Relaxed structures from a DFT study of one CO molecule on free-standing pristine graphene

They can include metastable forms, forms that only their symmetry keeps from distorting, and reference structures, such as a clean host or a free molecule. Many lattices were held, and may come from another functional. Learned potentials proposed many of the starting structures, and made any amorphous part.

A sheet (73 C and 1 O atoms), relaxed in r2SCAN+rVV10:
74
Lattice="14.7365 0 0 -7.3683 12.7622 0 0 0 14" pbc="T T F"
C 1.238 0.698 5.418
C 3.694 0.698 5.425
C 6.151 0.698 5.427
C 8.607 0.698 5.424
C 11.063 0.698 5.416
C 13.519 0.698 5.407
C 0.01 1.408 5.41
C 2.466 1.407 5.422
C 4.922 1.407 5.426
C 7.378 1.407 5.426
C 9.834 1.407 5.42
C 12.29 1.408 5.408
C 0.01 2.826 5.411
C 2.466 2.825 5.422
C 4.922 2.825 5.426
C 7.379 2.825 5.425
C 9.835 2.825 5.42
C 12.291 2.825 5.41
C -1.218 3.535 5.411
C 1.238 3.535 5.419
C 3.694 3.535 5.425
C 6.15 3.535 5.426
C 8.606 3.535 5.424
C 11.063 3.535 5.417
C -1.218 4.952 5.418
C 1.238 4.952 5.422
C 3.694 4.952 5.425
C 6.15 4.952 5.426
C 8.607 4.952 5.425
C 11.063 4.952 5.421
C -2.446 5.662 5.421
C 0.01 5.662 5.422
C 2.466 5.662 5.425
C 4.922 5.662 5.426
C 7.378 5.662 5.426
C 9.834 5.662 5.424
C -2.446 7.079 5.425
C 0.01 7.079 5.425
C 2.466 7.08 5.426
C 4.922 7.08 5.426
C 7.378 7.08 5.426
C 9.835 7.079 5.426
C -3.674 7.789 5.426
C -1.218 7.789 5.426
C 1.238 7.788 5.426
C 3.694 7.789 5.426
C 6.15 7.789 5.426
C 8.606 7.789 5.426
C -3.674 9.206 5.427
C -1.218 9.206 5.427
C 1.238 9.206 5.426
C 3.694 9.207 5.425
C 6.15 9.207 5.424
C 8.606 9.207 5.426
C -4.902 9.916 5.426
C -2.446 9.916 5.427
C 0.01 9.916 5.427
C 2.466 9.916 5.425
C 4.922 9.916 5.423
C 7.378 9.916 5.424
C -4.902 11.334 5.425
C -2.446 11.334 5.427
C 0.01 11.334 5.427
C 2.466 11.334 5.424
C 4.923 11.334 5.419
C 7.378 11.334 5.42
C -6.13 12.043 5.421
C -3.674 12.043 5.426
C -1.218 12.043 5.427
C 1.238 12.043 5.425
C 3.694 12.043 5.42
C 6.15 12.043 5.415
C 13.552 1.341 8.577
O -1.342 2.466 8.593

A sheet (73 C and 1 O atoms), relaxed in r2SCAN+rVV10:
74
Lattice="14.7365 0 0 -7.3683 12.7622 0 0 0 14" pbc="T T F"
O 7.13 11.874 5.321
C 8.074 11.278 5.533
C 6.137 0.706 8.649
C 8.593 0.706 8.647
C 7.364 1.415 8.646
C 9.821 1.415 8.647
C 4.909 2.833 8.648
C 7.365 2.833 8.646
C 9.821 2.833 8.646
C 12.277 2.833 8.648
C -1.232 3.542 8.648
C 1.224 3.542 8.649
C 3.68 3.542 8.648
C 6.136 3.542 8.646
C 8.592 3.542 8.645
C 11.049 3.542 8.646
C -1.232 4.96 8.645
C 1.224 4.96 8.646
C 3.68 4.96 8.646
C 6.137 4.96 8.646
C 8.593 4.96 8.646
C 11.049 4.96 8.646
C -2.46 5.669 8.645
C -0.004 5.669 8.645
C 2.452 5.669 8.645
C 4.908 5.669 8.646
C 7.364 5.669 8.648
C 9.821 5.669 8.647
C -2.46 7.087 8.647
C -0.004 7.087 8.645
C 2.452 7.087 8.646
C 4.908 7.087 8.649
C -1.232 7.796 8.646
C 1.224 7.796 8.645
C 3.68 7.796 8.648
C -1.232 9.214 8.648
C 1.224 9.214 8.646
C -0.004 9.923 8.647
C 2.452 9.923 8.649
C -0.004 11.341 8.647
C 2.452 11.341 8.649
C -1.232 12.05 8.65
C 1.224 12.05 8.647
C 1.224 0.706 8.665
C 3.68 0.706 8.657
C 11.049 0.706 8.651
C 13.505 0.706 8.661
C -0.004 1.415 8.659
C 2.452 1.415 8.657
C 4.908 1.415 8.651
C 12.277 1.415 8.653
C -0.004 2.833 8.651
C 2.452 2.833 8.651
C 7.365 7.087 8.652
C 9.821 7.087 8.65
C -3.688 7.796 8.651
C 6.136 7.796 8.653
C 8.593 7.796 8.655
C -3.688 9.214 8.656
C 3.68 9.214 8.651
C 6.137 9.214 8.661
C 8.593 9.214 8.664
C -4.916 9.923 8.664
C -2.46 9.923 8.653
C 4.908 9.923 8.658
C 7.365 9.923 8.67
C -4.916 11.341 8.669
C -2.46 11.341 8.654
C 4.909 11.341 8.661
C 7.364 11.341 8.679
C -6.144 12.05 8.676
C -3.688 12.05 8.66
C 3.68 12.05 8.653
C 6.136 12.05 8.67
